Relaxed structures: F-43m GaAs(111)B on P-3m1 La2O2S(0001)

4 cells of GaAs(111)B on 4 of La2O2S(0001), with [01-1] along [11-20]; the film is strained by +1.2% and +1.2% in the plane and −0.4% along its normal. The learned potential PET-MAD placed the film on the substrate, for up to three pairs of terminations. DFT then relaxed up to 6 Å on each side of the interface, with the rest of the substrate held and the rest of the film rigid, and the same atoms of each slab alone.

The interface (28 As, 28 Ga, 24 La, 24 O and 12 S atoms), relaxed in r2SCAN+rVV10:
116
Lattice="8.0848 0 0 -4.0424 7.0017 0 0 0 56" pbc="T T F"
O -0.005 2.33 7.225
O 4.037 2.33 7.225
O -2.026 5.831 7.225
O 2.016 5.831 7.225
La 2.015 1.164 7.793
La 6.057 1.164 7.793
La -0.006 4.665 7.793
La 4.036 4.665 7.793
S 4.037 0.001 9.761
S 8.08 0.001 9.761
S 2.016 3.501 9.761
S 6.059 3.501 9.761
La -0.007 2.331 11.718
La 4.035 2.331 11.718
La -2.028 5.832 11.718
La 2.014 5.832 11.718
O 2.021 1.167 12.35
O 6.064 1.167 12.35
O 0 4.668 12.35
O 4.042 4.668 12.35
O 0 2.334 14.13
O 4.042 2.334 14.13
O -2.021 5.835 14.13
O 2.021 5.835 14.13
La 2.021 1.167 14.764
La 6.064 1.167 14.764
La 0 4.668 14.764
La 4.042 4.668 14.764
S 0 0 16.706
S 4.042 0 16.706
S -2.021 3.501 16.706
S 2.021 3.501 16.706
La 0 2.334 18.647
La 4.042 2.334 18.647
La -2.021 5.835 18.647
La 2.021 5.835 18.647
O 2.021 1.167 19.281
O 6.064 1.167 19.281
O 0 4.668 19.281
O 4.042 4.668 19.281
O 0 2.334 21.061
O 4.042 2.334 21.061
O -2.021 5.835 21.061
O 2.021 5.835 21.061
La 2.014 1.172 21.694
La 6.071 1.172 21.694
La 0 4.66 21.694
La 4.042 4.668 21.707
S 4.045 0 23.602
S -2.023 3.502 23.649
S 2.024 3.503 23.649
S 4.043 6.999 23.649
La 4.044 2.236 25.551
La -1.934 5.885 25.55
La 1.941 5.882 25.553
La 0.001 2.334 25.674
O 2.063 1.144 26.068
O 6.023 1.142 26.072
O 0.003 4.718 26.072
O 4.049 4.666 26.173
Ga 4.061 4.661 27.998
As -0.02 2.35 29.006
As 4.029 2.469 29.182
As -2.142 5.786 29.18
As 2.142 5.77 29.158
Ga 4.046 0.003 29.713
Ga -0.012 0.145 30.082
Ga 1.893 3.446 30.083
Ga -1.926 3.451 30.091
As 4.02 0.018 32.288
As 8.06 0.029 32.499
As 1.988 3.516 32.5
As 6.049 3.515 32.507
Ga 1.996 1.188 33.241
Ga 6.038 1.188 33.241
Ga -0.026 4.689 33.241
Ga 4.017 4.689 33.241
As 1.995 1.188 35.69
As 6.038 1.188 35.69
As -0.026 4.689 35.69
As 4.017 4.689 35.69
Ga -0.026 2.355 36.489
Ga 4.017 2.355 36.489
Ga -2.047 5.856 36.489
Ga 1.996 5.856 36.489
As -0.026 2.355 38.938
As 4.017 2.355 38.938
As -2.047 5.856 38.938
As 1.995 5.856 38.938
Ga 4.017 0.021 39.737
Ga 8.059 0.021 39.737
Ga 1.996 3.522 39.737
Ga 6.038 3.522 39.737
As 4.017 0.021 42.186
As 8.059 0.021 42.186
As 1.995 3.522 42.186
As 6.038 3.522 42.186
Ga 1.996 1.188 42.985
Ga 6.038 1.188 42.985
Ga -0.026 4.689 42.985
Ga 4.017 4.689 42.985
As 2.004 1.184 45.425
As 6.034 1.185 45.425
As -0.023 4.696 45.424
As 4.02 4.688 45.43
Ga -0.023 2.356 46.195
Ga 4.018 2.349 46.275
Ga -2.04 5.858 46.272
Ga 1.995 5.858 46.271
As -0.023 2.35 48.692
As 4.019 2.076 48.76
Ga 2.156 3.608 48.836
Ga 5.886 3.606 48.835
As -1.808 5.986 48.757
As 1.763 5.986 48.754
Ga 4.02 6.839 48.834

The strained slab of F-43m GaAs(111)B alone (28 As and 28 Ga atoms), relaxed in r2SCAN+rVV10:
56
Lattice="8.0848 0 0 -4.0424 7.0017 0 0 0 34.56" pbc="T T F"
Ga 4.063 4.669 6.851
As -0.007 2.349 7.802
As 4.037 2.468 8.094
As -2.13 5.79 8.097
As 2.149 5.772 8.092
Ga 4.053 0.005 8.543
Ga 0 0.182 8.933
Ga -1.885 3.433 8.938
Ga 1.874 3.425 8.932
As 4.042 0.01 11.146
As -0.004 0.018 11.358
As -2.022 3.512 11.364
As 2.013 3.512 11.357
Ga 2.015 1.181 12.099
Ga 6.058 1.181 12.099
Ga -0.006 4.682 12.099
Ga 4.037 4.682 12.099
As 2.015 1.181 14.548
As 6.058 1.181 14.548
As -0.006 4.682 14.548
As 4.036 4.682 14.548
Ga -0.006 2.348 15.347
Ga 4.037 2.348 15.347
Ga -2.027 5.848 15.347
Ga 2.015 5.848 15.347
As -0.006 2.348 17.796
As 4.036 2.348 17.796
As -2.027 5.849 17.796
As 2.015 5.849 17.796
Ga -0.006 0.014 18.595
Ga 4.037 0.014 18.595
Ga -2.027 3.515 18.595
Ga 2.015 3.515 18.595
As -0.006 0.014 21.044
As 4.036 0.014 21.044
As -2.027 3.515 21.044
As 2.015 3.515 21.044
Ga 2.015 1.181 21.843
Ga 6.058 1.181 21.843
Ga -0.006 4.682 21.843
Ga 4.037 4.682 21.843
As 2.023 1.177 24.283
As 6.054 1.178 24.283
As -0.004 4.689 24.282
As 4.04 4.681 24.288
Ga -0.003 2.349 25.053
Ga 4.038 2.342 25.133
Ga -2.02 5.851 25.13
Ga 2.014 5.851 25.129
As 4.039 2.07 27.618
As -0.003 2.343 27.55
As -1.788 5.979 27.615
As 1.783 5.979 27.612
Ga 2.175 3.601 27.694
Ga 5.906 3.599 27.693
Ga 4.04 6.832 27.692

The interface (28 As, 28 Ga, 24 La, 24 O and 12 S atoms), relaxed in r2SCAN+rVV10:
116
Lattice="8.0848 0 0 -4.0424 7.0017 0 0 0 57.6" pbc="T T F"
O -0.005 2.33 6.752
O 4.037 2.33 6.752
O -2.026 5.831 6.752
O 2.016 5.831 6.752
La 2.015 1.164 7.321
La 6.057 1.164 7.321
La -0.006 4.665 7.321
La 4.036 4.665 7.321
S 4.037 0.001 9.288
S 8.08 0.001 9.288
S 2.016 3.501 9.288
S 6.059 3.501 9.288
La -0.007 2.331 11.245
La 4.035 2.331 11.245
La -2.028 5.832 11.245
La 2.014 5.832 11.245
O 2.021 1.167 11.877
O 6.064 1.167 11.877
O 0 4.668 11.877
O 4.042 4.668 11.877
O 0 2.334 13.658
O 4.042 2.334 13.658
O -2.021 5.835 13.658
O 2.021 5.835 13.658
La 2.021 1.167 14.292
La 6.064 1.167 14.292
La 0 4.668 14.292
La 4.042 4.668 14.292
S 0 0 16.233
S 4.042 0 16.233
S -2.021 3.501 16.233
S 2.021 3.501 16.233
La 0 2.334 18.174
La 4.042 2.334 18.174
La -2.021 5.835 18.174
La 2.021 5.835 18.174
O 2.021 1.167 18.809
O 6.064 1.167 18.809
O 0 4.668 18.809
O 4.042 4.668 18.809
O 0 2.334 20.589
O 4.042 2.334 20.589
O -2.021 5.835 20.589
O 2.021 5.835 20.589
La 2.022 1.164 21.227
La 6.062 1.164 21.227
La -0.001 4.669 21.229
La 4.042 4.668 21.228
S -0.002 6.951 23.149
S 4.043 6.998 23.117
S -1.956 3.524 23.194
S 1.954 3.523 23.192
La -0.002 2.124 25.064
La 4.042 2.365 25.079
La 2.05 5.879 25.148
La -2.051 5.879 25.153
O 2.019 1.125 25.433
O 6.061 1.128 25.43
O 4.039 4.741 25.458
O 0.005 5.615 26.558
As 2.166 3.41 27.674
As 5.932 3.422 27.682
As 4.035 6.967 27.776
Ga 0.008 4.548 28.066
Ga 4.043 4.661 28.706
Ga 1.607 1.424 28.825
Ga 6.462 1.422 28.827
As -0.003 4.802 30.79
As 4.035 4.739 31.126
As 2.028 1.206 31.17
As 6.044 1.215 31.174
Ga -0.005 2.509 31.823
Ga 4.032 2.43 31.874
Ga -1.981 5.84 31.851
Ga 1.97 5.848 31.851
As -0.014 2.408 34.308
As 4.028 2.408 34.308
As -2.035 5.909 34.308
As 2.007 5.909 34.308
Ga -0.014 0.074 35.107
Ga 4.028 0.074 35.107
Ga -2.035 3.575 35.107
Ga 2.007 3.575 35.107
As -0.014 0.074 37.556
As 4.028 0.074 37.556
As -2.035 3.575 37.556
As 2.007 3.575 37.556
Ga 2.007 1.241 38.355
Ga 6.049 1.241 38.355
Ga -0.014 4.742 38.355
Ga 4.028 4.742 38.355
As 2.007 1.241 40.804
As 6.049 1.241 40.804
As -0.014 4.742 40.804
As 4.028 4.742 40.804
Ga -0.014 2.408 41.603
Ga 4.028 2.408 41.603
Ga -2.035 5.909 41.603
Ga 2.007 5.909 41.603
As -0.014 2.408 44.052
As 4.028 2.408 44.052
As -2.035 5.909 44.052
As 2.007 5.909 44.052
Ga -0.012 0.077 44.823
Ga 4.023 0.077 44.83
Ga -2.036 3.575 44.82
Ga 2.007 3.57 44.827
As 0.112 0.141 47.346
As 3.912 0.138 47.361
As 2.013 3.426 47.353
As -2.031 3.572 47.393
Ga 6.055 1.154 47.7
Ga 0.065 4.777 47.701
Ga 3.959 4.78 47.692
Ga 2.007 1.235 48.657
As 1.915 1.238 50.915

The strained slab of F-43m GaAs(111)B alone (28 As and 28 Ga atoms), relaxed in r2SCAN+rVV10:
56
Lattice="8.0848 0 0 -4.0424 7.0017 0 0 0 38.4" pbc="T T F"
As 2.092 3.566 7.563
As 5.999 3.579 7.559
As 4.056 6.969 7.562
Ga 1.558 1.475 8.629
Ga 6.533 1.474 8.618
Ga 0.004 4.17 8.618
Ga 4.043 4.708 8.627
As 2.051 1.191 11.02
As 6.034 1.193 11.013
As -0.002 4.742 11.013
As 4.04 4.71 11.061
Ga -0.002 2.376 11.802
Ga 4.042 2.396 11.818
Ga -2.04 5.866 11.818
Ga 2.034 5.868 11.817
As -0.008 2.379 14.275
As 4.035 2.379 14.275
As -2.029 5.88 14.275
As 2.014 5.88 14.275
Ga -0.008 0.045 15.074
Ga 4.035 0.045 15.074
Ga -2.029 3.546 15.074
Ga 2.014 3.546 15.074
As -0.008 0.045 17.523
As 4.035 0.045 17.523
As -2.029 3.546 17.523
As 2.014 3.546 17.523
Ga 2.014 1.212 18.322
Ga 6.056 1.212 18.322
Ga -0.007 4.713 18.322
Ga 4.035 4.713 18.322
As 2.014 1.212 20.77
As 6.056 1.212 20.77
As -0.008 4.713 20.77
As 4.035 4.713 20.77
Ga -0.007 2.379 21.57
Ga 4.035 2.379 21.57
Ga -2.029 5.88 21.57
Ga 2.014 5.88 21.57
As -0.008 2.379 24.018
As 4.035 2.379 24.018
As -2.029 5.88 24.018
As 2.014 5.88 24.018
Ga -0.005 0.047 24.79
Ga 4.03 0.048 24.797
Ga -2.029 3.546 24.787
Ga 2.014 3.541 24.794
As 0.119 0.112 27.313
As 3.919 0.109 27.328
As 2.019 3.397 27.32
As -2.024 3.542 27.36
Ga 6.062 1.125 27.667
Ga 0.071 4.747 27.668
Ga 3.966 4.751 27.659
Ga 2.014 1.206 28.624
As 1.922 1.209 30.881
